Relaxed structures from a DFT study of (3-dimethylaminopropyl)dimethylindium adsorbed on hydroxylated α-Al2O3(0001), with 15.3 bridging OH per nm²

They can include metastable forms and reference structures, such as a clean host or a free molecule. Learned potentials proposed many of the starting structures, and made any amorphous part.

The free adsorbate (C7H18InN), relaxed in r2SCAN+rVV10:
27
C7H18InN
In -1.39 0.249 0.154
C -1.762 0.137 2.303
H -2.831 0.22 2.507
H -1.263 0.951 2.833
H -1.418 -0.811 2.721
C -1.675 2.164 -0.854
H -2.737 2.415 -0.887
H -1.167 2.968 -0.316
H -1.304 2.146 -1.879
C -1.245 -1.625 -0.994
C 0.214 -1.757 -1.436
C 1.184 -1.367 -0.326
N 1.011 0.039 0.105
C 1.579 0.967 -0.877
C 1.633 0.262 1.411
H -1.518 -2.463 -0.346
H -1.916 -1.651 -1.854
H 0.467 -2.78 -1.74
H 0.401 -1.136 -2.318
H 0.986 -1.992 0.55
H 2.231 -1.532 -0.622
H 1.393 1.991 -0.557
H 1.105 0.825 -1.846
H 2.661 0.812 -0.982
H 1.481 1.297 1.716
H 2.713 0.06 1.378
H 1.171 -0.388 2.153

A slab (Al49C7H39InNO84), relaxed in r2SCAN+rVV10 with the first 35 atoms held:
181
Lattice="12.5758 0 0 -6.2879 10.891 0 0 0 28" pbc="T T F"
Al 0.001 0 5
Al 8.085 1.556 5
Al 3.594 3.112 5
Al -0.897 4.668 5
Al 7.187 6.224 5
Al 2.696 7.78 5
Al -1.796 9.335 5
O 11.002 0.59 5.137
O 1.299 1.069 5.137
O 3.871 1.453 5.137
O 6.511 2.146 5.137
O 9.383 2.625 5.137
O -0.621 3.009 5.137
O 2.019 3.702 5.137
O 4.892 4.181 5.137
O 7.464 4.565 5.137
O -2.472 5.258 5.137
O 0.401 5.737 5.137
O 2.972 6.121 5.137
O 5.612 6.814 5.137
O -4.091 7.293 5.137
O -1.519 7.677 5.137
O 1.121 8.369 5.137
O 3.994 8.848 5.137
O 6.565 9.233 5.137
O -3.37 9.925 5.137
O -0.498 10.404 5.137
O 2.074 10.789 5.137
Al 5.391 1.038 6.002
Al 0.899 2.594 6.002
Al 8.984 4.149 6.002
Al 4.492 5.705 6.002
Al 0.001 7.261 6.002
Al -4.49 8.817 6.002
Al 3.594 10.373 6.002
Al 2.696 0.519 6.281
Al 10.78 2.075 6.28
Al 6.289 3.631 6.281
Al 1.797 5.187 6.28
Al -2.694 6.742 6.281
Al 5.39 8.298 6.281
Al 0.899 9.854 6.28
O 4.275 0.065 7.281
O 6.788 0.558 7.278
O 9.597 0.933 7.279
O -0.216 1.621 7.279
O 2.298 2.115 7.278
O 5.105 2.487 7.28
O 7.869 3.177 7.28
O 10.382 3.671 7.278
O 0.615 4.044 7.279
O 3.376 4.733 7.279
O 5.891 5.226 7.277
O 8.7 5.601 7.279
O -1.114 6.289 7.28
O 1.399 6.782 7.277
O 4.208 7.156 7.279
O 6.971 7.845 7.28
O -3.093 8.34 7.28
O -0.283 8.713 7.28
O 2.48 9.4 7.279
O 4.992 9.895 7.277
O -4.772 10.268 7.28
Al -1.794 9.334 8.149
Al -6.287 10.889 8.149
Al 8.086 1.554 8.152
Al 3.593 3.111 8.151
Al -0.896 4.666 8.151
Al 7.188 6.223 8.151
Al 2.697 7.778 8.15
Al 5.387 1.039 8.612
Al 0.896 2.594 8.611
Al 8.981 4.149 8.611
Al 4.49 5.705 8.611
Al 0 7.261 8.611
Al -4.493 8.819 8.613
Al 3.591 10.372 8.611
O 8.361 0.119 9.464
O 11.184 0.478 9.467
O 1.109 0.965 9.462
O 3.866 1.664 9.47
O 6.699 2.032 9.463
O 9.198 2.52 9.467
O -0.622 3.233 9.464
O 2.205 3.587 9.468
O 4.704 4.072 9.459
O 7.463 4.788 9.463
O -2.288 5.144 9.467
O 0.216 5.631 9.466
O 2.972 6.342 9.464
O 5.797 6.7 9.467
O 8.3 7.189 9.467
O -1.525 7.898 9.457
O 1.311 8.257 9.461
O 3.809 8.743 9.466
O 6.561 9.455 9.458
O -3.18 9.817 9.479
O -0.689 10.304 9.473
Al 2.685 0.518 10.39
Al 10.78 2.074 10.387
Al 6.291 3.628 10.382
Al 1.801 5.183 10.389
Al -2.694 6.738 10.386
Al 5.392 8.296 10.387
Al 0.904 9.851 10.385
Al 12.551 0.02 10.719
Al 8.062 1.574 10.725
Al 3.577 3.129 10.722
Al -0.919 4.687 10.721
Al 7.164 6.24 10.723
Al 2.676 7.798 10.721
Al -1.808 9.343 10.718
O 5.125 2.65 11.533
O -0.261 8.869 11.532
O -4.764 10.441 11.543
O 6.935 0.442 11.614
O 9.605 1.098 11.568
O -0.423 1.542 11.627
O 2.449 1.995 11.601
H 0.331 2.155 11.646
O 7.662 3.096 11.629
O -2.044 3.555 11.611
O 0.622 4.211 11.571
O 3.173 4.647 11.63
O 6.035 5.11 11.603
O 8.707 5.768 11.568
O -1.318 6.21 11.625
O 1.55 6.666 11.609
H -0.563 6.823 11.637
O 4.217 7.324 11.569
O 6.769 7.765 11.623
O -2.937 8.224 11.614
H 7.522 8.38 11.626
O 2.276 9.321 11.628
O 5.149 9.777 11.615
H 4.84 0.583 11.673
H 8.416 3.71 11.653
H 3.929 5.258 11.656
H 3.03 9.934 11.651
O -2.201 10.852 11.7
H 7.324 0.134 12.437
H -1.644 3.267 12.435
H 6.404 4.816 12.439
H 1.94 6.391 12.442
H -2.547 7.935 12.444
H 5.549 9.498 12.443
H 9.773 1.353 12.474
H 2.779 1.742 12.467
H 5.305 2.828 12.456
H 0.783 4.485 12.473
H 8.872 6.026 12.475
H 4.382 7.591 12.473
H -0.09 9.037 12.459
H -4.617 10.617 12.473
H -4.618 9.047 13.803
H 4.098 2.403 13.923
H 5.699 1.674 14.032
H -1.02 8.036 13.952
H 0.191 9.232 14.437
In -2.321 10.523 14.4
C 4.712 1.714 14.506
C -4.398 9.823 14.537
H -5.162 10.604 14.473
C -0.841 8.902 14.595
H -4.488 9.368 15.527
H -0.899 8.533 15.621
C 4.829 2.232 15.942
H 5.652 2.949 16.045
H 3.928 2.787 16.217
H 2.369 1.376 16.569
H 6.008 0.621 16.743
N 4.01 0.108 16.939
C 5.065 1.132 16.968
C 2.713 0.664 17.317
H -4.307 10.752 17.377
H -0.949 9.514 17.582
H -2.665 9.089 17.71
C -1.939 9.895 17.829
H 5.15 1.555 17.983
H 2.764 1.17 18.294
H -1.937 10.212 18.884

A slab (Al49C7H39InNO84), relaxed in r2SCAN+rVV10 with the first 35 atoms held:
181
Lattice="12.5758 0 0 -6.2879 10.891 0 0 0 28" pbc="T T F"
Al 0.001 0 5
Al 8.085 1.556 5
Al 3.594 3.112 5
Al -0.897 4.668 5
Al 7.187 6.224 5
Al 2.696 7.78 5
Al -1.796 9.335 5
O 11.002 0.59 5.137
O 1.299 1.069 5.137
O 3.871 1.453 5.137
O 6.511 2.146 5.137
O 9.383 2.625 5.137
O -0.621 3.009 5.137
O 2.019 3.702 5.137
O 4.892 4.181 5.137
O 7.464 4.565 5.137
O -2.472 5.258 5.137
O 0.401 5.737 5.137
O 2.972 6.121 5.137
O 5.612 6.814 5.137
O -4.091 7.293 5.137
O -1.519 7.677 5.137
O 1.121 8.369 5.137
O 3.994 8.848 5.137
O 6.565 9.233 5.137
O -3.37 9.925 5.137
O -0.498 10.404 5.137
O 2.074 10.789 5.137
Al 5.391 1.038 6.002
Al 0.899 2.594 6.002
Al 8.984 4.149 6.002
Al 4.492 5.705 6.002
Al 0.001 7.261 6.002
Al -4.49 8.817 6.002
Al 3.594 10.373 6.002
Al 2.694 0.521 6.281
Al 10.781 2.075 6.281
Al 6.289 3.631 6.28
Al 1.797 5.187 6.282
Al -2.694 6.742 6.28
Al 5.39 8.299 6.281
Al 0.9 9.854 6.28
O 4.274 0.066 7.28
O 6.79 0.558 7.276
O 9.601 0.931 7.277
O -0.216 1.624 7.279
O 2.298 2.117 7.277
O 5.108 2.489 7.277
O 7.87 3.175 7.28
O 10.382 3.672 7.278
O 0.614 4.048 7.28
O 3.378 4.733 7.28
O 5.89 5.226 7.277
O 8.698 5.601 7.28
O -1.116 6.291 7.284
O 1.397 6.783 7.279
O 4.208 7.155 7.279
O 6.971 7.844 7.28
O -3.093 8.338 7.282
O -0.286 8.711 7.281
O 2.479 9.399 7.279
O 4.995 9.892 7.279
O -4.776 10.267 7.281
Al 8.091 1.55 8.15
Al 7.184 6.221 8.147
Al -1.797 9.338 8.146
Al 0 0.004 8.156
Al 3.594 3.111 8.153
Al -0.897 4.667 8.155
Al 2.696 7.777 8.151
Al 5.391 1.042 8.607
Al 0.895 2.599 8.614
Al 8.982 4.143 8.611
Al 4.485 5.704 8.612
Al -0.004 7.263 8.613
Al -4.495 8.82 8.608
Al 3.6 10.37 8.614
O 8.365 0.116 9.46
O 11.197 0.47 9.465
O 1.115 0.966 9.458
O 3.875 1.686 9.455
O 6.701 2.026 9.465
O 9.203 2.514 9.463
O -0.624 3.238 9.467
O 2.203 3.597 9.468
O 4.709 4.076 9.467
O 7.46 4.78 9.461
O -2.292 5.148 9.466
O 0.206 5.638 9.473
O 2.965 6.343 9.461
O 5.794 6.694 9.468
O 8.29 7.189 9.473
O -1.53 7.907 9.474
O 1.302 8.257 9.468
O 3.809 8.738 9.465
O 6.569 9.44 9.473
O -3.19 9.821 9.474
O -0.677 10.299 9.458
Al 2.701 0.556 10.386
Al 10.793 2.063 10.393
Al 6.292 3.61 10.386
Al 1.793 5.189 10.393
Al -2.705 6.742 10.371
Al 5.389 8.289 10.4
Al 0.907 9.851 10.383
Al 0.012 -0.001 10.73
Al 8.077 1.567 10.72
Al 3.579 3.149 10.729
Al -0.93 4.694 10.732
Al 7.145 6.203 10.714
Al 2.677 7.797 10.722
Al -1.803 9.379 10.707
O 4.09 0.006 11.609
O 6.947 0.437 11.608
H 4.838 0.625 11.638
O 9.614 1.094 11.565
O -0.404 1.535 11.61
O 2.441 2.032 11.586
H 0.347 2.153 11.634
O 5.117 2.642 11.562
O 7.669 3.087 11.625
O 10.52 3.558 11.604
H 8.434 3.687 11.64
O 0.611 4.227 11.575
O 3.17 4.666 11.63
O 6.033 5.08 11.609
O 8.706 5.783 11.554
O -1.349 6.236 11.626
O 1.544 6.675 11.611
O 4.215 7.319 11.566
O -3.001 8.29 11.62
O -0.286 8.877 11.572
O 2.275 9.322 11.624
O 5.156 9.774 11.594
H 3.024 9.944 11.637
O -4.732 10.548 11.627
H 3.913 5.293 11.654
H -0.59 6.844 11.65
O 6.745 7.706 11.658
H 7.582 8.182 11.671
H -4.293 9.708 11.797
H 7.347 0.155 12.434
H 2.744 1.662 12.417
H 6.417 4.805 12.444
H 1.932 6.4 12.445
H -2.616 7.991 12.45
H 9.776 1.335 12.479
H 5.287 2.884 12.472
H -1.741 3.29 12.472
H 0.787 4.462 12.485
H 8.904 5.934 12.476
H 4.36 7.552 12.486
H -0.118 9.157 12.471
H 5.412 9.536 12.488
H 1.093 0.852 13.652
H 11.182 1.63 13.845
H 3.651 8.858 13.9
H -5.07 9.387 13.905
H 5.311 8.243 14.163
H 9.532 1.533 14.533
C 4.429 8.676 14.646
C 1.412 1.004 14.683
H 2.504 1.132 14.703
C 10.6 1.536 14.766
C -4.699 9.516 14.92
H -3.602 9.584 14.886
H 0.941 1.904 15.077
H 10.801 2.398 15.404
H 4.059 7.941 15.363
H -4.989 8.649 15.512
N -5.273 10.738 15.496
In 4.923 10.543 15.694
C 1.438 0.021 16.904
H -3.769 10.729 16.984
H 1.262 1.07 17.161
H 7.08 8.982 17.606
C 5.437 10.381 17.825
C -5.649 10.035 17.862
H 11.546 0.44 18.337
H 4.845 9.62 18.337
H -5.214 10.163 18.861

A slab (Al49C7H39InNO84), relaxed in r2SCAN+rVV10 with the first 35 atoms held:
181
Lattice="12.5758 0 0 -6.2879 10.891 0 0 0 28" pbc="T T F"
Al 0.001 0 5
Al 8.085 1.556 5
Al 3.594 3.112 5
Al -0.897 4.668 5
Al 7.187 6.224 5
Al 2.696 7.78 5
Al -1.796 9.335 5
O 11.002 0.59 5.137
O 1.299 1.069 5.137
O 3.871 1.453 5.137
O 6.511 2.146 5.137
O 9.383 2.625 5.137
O -0.621 3.009 5.137
O 2.019 3.702 5.137
O 4.892 4.181 5.137
O 7.464 4.565 5.137
O -2.472 5.258 5.137
O 0.401 5.737 5.137
O 2.972 6.121 5.137
O 5.612 6.814 5.137
O -4.091 7.293 5.137
O -1.519 7.677 5.137
O 1.121 8.369 5.137
O 3.994 8.848 5.137
O 6.565 9.233 5.137
O -3.37 9.925 5.137
O -0.498 10.404 5.137
O 2.074 10.789 5.137
Al 5.391 1.038 6.002
Al 0.899 2.594 6.002
Al 8.984 4.149 6.002
Al 4.492 5.705 6.002
Al 0.001 7.261 6.002
Al -4.49 8.817 6.002
Al 3.594 10.373 6.002
Al 2.696 0.519 6.28
Al 10.78 2.075 6.281
Al 6.289 3.631 6.281
Al 1.798 5.187 6.281
Al -2.694 6.743 6.281
Al 5.39 8.298 6.281
Al 0.899 9.854 6.281
O 4.274 0.066 7.279
O 6.789 0.559 7.278
O 9.598 0.933 7.279
O -0.216 1.621 7.28
O 2.298 2.115 7.277
O 5.107 2.489 7.279
O 7.869 3.177 7.28
O 10.381 3.673 7.28
O 0.615 4.046 7.28
O 3.378 4.733 7.28
O 5.89 5.227 7.277
O 8.701 5.601 7.28
O -1.115 6.288 7.281
O 1.398 6.781 7.279
O 4.207 7.157 7.279
O 6.969 7.845 7.279
O -3.091 8.339 7.278
O -0.284 8.71 7.28
O 2.479 9.4 7.281
O 4.992 9.894 7.278
O -4.775 10.268 7.279
Al -0.896 4.666 8.15
Al 7.187 6.222 8.148
Al 8.086 1.555 8.151
Al 3.595 3.11 8.151
Al 2.696 7.778 8.153
Al -1.796 9.335 8.15
Al -6.287 10.89 8.151
Al 5.388 1.038 8.611
Al 0.898 2.594 8.611
Al 8.981 4.152 8.613
Al 4.488 5.706 8.611
Al -0.003 7.262 8.613
Al -4.495 8.819 8.61
Al 3.59 10.372 8.612
O 8.36 0.121 9.464
O 11.186 0.477 9.468
O 1.113 0.964 9.467
O 3.87 1.676 9.464
O 6.695 2.033 9.468
O 9.198 2.522 9.467
O -0.627 3.23 9.457
O 2.208 3.59 9.462
O 4.707 4.077 9.467
O 7.458 4.788 9.457
O -2.282 5.149 9.478
O 0.209 5.635 9.474
O 2.97 6.343 9.465
O 5.795 6.702 9.467
O 8.296 7.19 9.461
O -1.523 7.889 9.47
O 1.307 8.256 9.467
O 3.807 8.743 9.467
O 6.564 9.456 9.464
O -3.186 9.811 9.468
O -0.686 10.297 9.46
Al 2.698 0.517 10.388
Al 10.78 2.071 10.385
Al 6.291 3.629 10.387
Al 1.801 5.184 10.387
Al -2.702 6.742 10.389
Al 5.39 8.297 10.387
Al 0.899 9.852 10.388
Al 12.555 0.019 10.721
Al 8.063 1.573 10.723
Al 3.574 3.132 10.721
Al -0.912 4.677 10.72
Al 7.161 6.244 10.716
Al 2.671 7.798 10.726
Al -1.817 9.354 10.721
O 0.635 4.201 11.536
O 8.711 5.77 11.536
O -0.273 8.881 11.546
O 6.935 0.444 11.607
O 9.606 1.1 11.568
O -0.42 1.542 11.626
O 2.448 2 11.61
H 0.335 2.155 11.637
O 5.115 2.657 11.569
O 7.667 3.098 11.624
O -2.038 3.554 11.617
H 8.42 3.714 11.627
O 3.173 4.653 11.629
O 6.048 5.11 11.615
O 1.544 6.665 11.613
O 4.215 7.321 11.568
O 6.764 7.764 11.629
O -2.938 8.218 11.609
H 7.518 8.378 11.648
O 2.271 9.32 11.63
O 5.142 9.778 11.611
O -4.768 10.434 11.571
O -2.219 10.873 11.629
H 4.825 0.594 11.654
H 3.926 5.268 11.652
O -1.307 6.183 11.696
H -0.554 6.805 11.681
H 3.025 9.934 11.653
H 7.308 0.149 12.441
H 2.84 1.722 12.441
H -1.637 3.261 12.44
H 6.454 4.833 12.441
H 1.925 6.36 12.44
H 5.541 9.49 12.436
H 9.771 1.358 12.474
H 5.279 2.925 12.473
H 0.808 4.354 12.464
H 8.857 5.976 12.459
H 4.382 7.574 12.475
H -2.58 7.965 12.463
H -0.121 9.091 12.468
H -4.607 10.709 12.473
H 8.851 4.425 13.798
H 0.324 7.802 13.829
H -0.172 3.285 14.031
H 8.356 6.05 14.29
H -1.205 8.615 14.258
H 1.061 4.502 14.394
C 9.031 5.216 14.529
In -1.415 5.809 14.468
C -0.521 7.804 14.52
C 0.047 4.168 14.637
H -0.134 8.005 15.52
H 0.08 3.834 15.676
C 8.707 4.72 15.937
H 9.201 3.761 16.124
H 7.634 4.529 16.063
H 8.685 6.699 16.74
C 9.124 5.729 16.995
N -1.991 5.909 17.047
H -2.067 8.004 17.096
H -1.612 3.861 17.344
C -1.661 7.181 17.683
H -0.579 7.296 17.736
C -1.364 4.821 17.792
H -0.28 4.938 17.768
H 8.747 5.452 17.994
H -2.067 7.236 18.705
H -1.696 4.816 18.842

A slab (Al49C7H39InNO84), relaxed in r2SCAN+rVV10 with the first 35 atoms held:
181
Lattice="12.5758 0 0 -6.2879 10.891 0 0 0 28" pbc="T T F"
Al 0.001 0 5
Al 8.085 1.556 5
Al 3.594 3.112 5
Al -0.897 4.668 5
Al 7.187 6.224 5
Al 2.696 7.78 5
Al -1.796 9.335 5
O 11.002 0.59 5.137
O 1.299 1.069 5.137
O 3.871 1.453 5.137
O 6.511 2.146 5.137
O 9.383 2.625 5.137
O -0.621 3.009 5.137
O 2.019 3.702 5.137
O 4.892 4.181 5.137
O 7.464 4.565 5.137
O -2.472 5.258 5.137
O 0.401 5.737 5.137
O 2.972 6.121 5.137
O 5.612 6.814 5.137
O -4.091 7.293 5.137
O -1.519 7.677 5.137
O 1.121 8.369 5.137
O 3.994 8.848 5.137
O 6.565 9.233 5.137
O -3.37 9.925 5.137
O -0.498 10.404 5.137
O 2.074 10.789 5.137
Al 5.391 1.038 6.002
Al 0.899 2.594 6.002
Al 8.984 4.149 6.002
Al 4.492 5.705 6.002
Al 0.001 7.261 6.002
Al -4.49 8.817 6.002
Al 3.594 10.373 6.002
Al 2.696 0.519 6.281
Al 10.78 2.075 6.28
Al 6.289 3.631 6.282
Al 1.797 5.187 6.281
Al -2.694 6.742 6.281
Al 5.391 8.298 6.281
Al 0.899 9.854 6.28
O 4.276 0.065 7.282
O 6.787 0.558 7.28
O 9.597 0.933 7.278
O -0.216 1.621 7.279
O 2.298 2.114 7.279
O 5.105 2.488 7.281
O 7.868 3.176 7.281
O 10.382 3.67 7.277
O 0.615 4.044 7.278
O 3.377 4.733 7.279
O 5.891 5.227 7.278
O 8.699 5.6 7.278
O -1.114 6.289 7.28
O 1.399 6.783 7.278
O 4.208 7.156 7.279
O 6.97 7.845 7.28
O -3.092 8.34 7.281
O -0.282 8.714 7.28
O 2.479 9.4 7.28
O 4.992 9.894 7.277
O -4.773 10.268 7.28
Al -6.287 10.889 8.15
Al 8.086 1.554 8.15
Al 3.593 3.111 8.15
Al -0.898 4.666 8.15
Al 7.188 6.223 8.152
Al 2.697 7.777 8.151
Al -1.794 9.335 8.15
Al 5.386 1.039 8.613
Al 0.895 2.594 8.61
Al 8.979 4.149 8.612
Al 4.49 5.705 8.612
Al -0.001 7.261 8.611
Al -4.492 8.819 8.614
Al 3.591 10.372 8.611
O 8.36 0.119 9.461
O 11.184 0.477 9.466
O 1.109 0.964 9.462
O 3.869 1.666 9.475
O 6.694 2.033 9.468
O 9.197 2.519 9.465
O -0.623 3.232 9.463
O 2.204 3.59 9.463
O 4.705 4.074 9.463
O 7.461 4.788 9.464
O -2.289 5.145 9.465
O 0.214 5.631 9.465
O 2.971 6.343 9.464
O 5.796 6.7 9.47
O 8.297 7.186 9.462
O -1.521 7.901 9.459
O 1.306 8.256 9.467
O 3.808 8.743 9.466
O 6.562 9.454 9.461
O -3.182 9.822 9.476
O -0.69 10.303 9.478
Al 2.682 0.518 10.394
Al 10.78 2.073 10.386
Al 6.29 3.628 10.389
Al 1.797 5.184 10.386
Al -2.695 6.74 10.384
Al 5.392 8.296 10.388
Al 0.904 9.851 10.386
Al 12.552 0.018 10.72
Al 8.064 1.575 10.721
Al 3.573 3.131 10.719
Al -0.922 4.688 10.721
Al 7.165 6.242 10.726
Al 2.675 7.798 10.723
Al -1.814 9.345 10.72
O 6.94 0.437 11.601
O 9.604 1.098 11.567
O -0.422 1.543 11.623
O 2.441 2.001 11.587
H 0.328 2.162 11.634
O 5.109 2.659 11.567
O 7.662 3.094 11.627
O -2.046 3.554 11.608
O 0.62 4.211 11.568
O 3.169 4.65 11.628
O 6.041 5.109 11.613
O 8.707 5.766 11.567
O -1.324 6.209 11.623
O 1.55 6.665 11.611
H -0.575 6.827 11.649
O 4.216 7.321 11.569
O 6.765 7.766 11.628
O -2.958 8.226 11.579
H 7.52 8.379 11.643
O -0.271 8.873 11.562
O 2.274 9.318 11.629
O 5.143 9.778 11.612
O -4.768 10.436 11.562
H 4.831 0.594 11.673
H 8.415 3.708 11.652
H 3.923 5.265 11.652
H 3.027 9.934 11.652
O -2.206 10.858 11.7
H 7.323 0.156 12.436
H -1.653 3.269 12.436
H 6.435 4.818 12.439
H 1.949 6.378 12.435
H -2.625 7.962 12.44
H 5.543 9.499 12.439
H 9.768 1.353 12.474
H 2.733 1.767 12.471
H 5.246 2.935 12.474
H 0.782 4.477 12.473
H 8.893 6.011 12.474
H 4.383 7.585 12.473
H -0.101 9.113 12.473
H -4.634 10.688 12.479
H 5.985 1.462 13.581
H 1.4 1.123 13.781
H -1.377 8.06 13.859
H -3.066 8.031 14.37
In -2.355 10.673 14.396
C 1.862 0.541 14.581
C 5.578 1.213 14.559
C -2.086 8.483 14.575
H -5.102 10.6 14.805
H 5.226 2.131 15.039
H 6.394 0.814 15.165
H 1.872 1.196 15.455
C -1.654 8.104 15.99
H -0.598 8.347 16.143
H -1.734 7.022 16.159
H -3.554 8.559 16.86
C -2.501 8.792 17.05
H -0.265 10.233 17.035
N -2.369 10.257 17.011
H -4.414 10.595 17.331
H 5.288 0.873 17.5
C -1.092 10.681 17.58
H 2.926 1.077 17.704
C -3.455 10.882 17.759
H -2.26 8.421 18.06
H -1.016 10.393 18.64
H -3.436 10.585 18.82

The free adsorbate (C7H18InN), relaxed in r2SCAN+rVV10:
27
C7H18InN
In -0.093 -0.535 -1.316
C 1.292 -2.224 -1.33
H 1.388 -2.623 -2.342
H 0.94 -3.035 -0.689
H 2.288 -1.926 -0.998
C -2.224 -0.928 -1.567
H -2.425 -1.261 -2.587
H -2.555 -1.721 -0.894
H -2.83 -0.04 -1.38
C 0.758 1.484 -1.547
C 0.603 2.191 -0.199
C 0.905 1.262 0.972
N -0.002 0.093 1.013
C -1.336 0.472 1.484
C 0.545 -0.96 1.868
H 1.818 1.389 -1.8
H 0.288 2.061 -2.344
H 1.27 3.057 -0.102
H -0.411 2.591 -0.093
H 1.92 0.87 0.858
H 0.86 1.792 1.936
H -1.991 -0.398 1.456
H -1.762 1.235 0.836
H -1.294 0.859 2.512
H -0.13 -1.817 1.867
H 0.668 -0.611 2.903
H 1.51 -1.282 1.482
